Relaxed crystal structures

YNbO4 (C2/c), relaxed in r2SCAN:
{"group": "C2/c", "cell": {"a": 7.084, "b": 10.985, "c": 5.293, "beta": 134.18}, "sites": [["Y", "4e", 0, 0.6215, 0.25], ["Nb", "4e", 0, 0.142, 0.25], ["O", "8f", 0.2487, 0.0396, 0.3383], ["O", "8f", 0.2952, 0.2825, 0.2983]]}
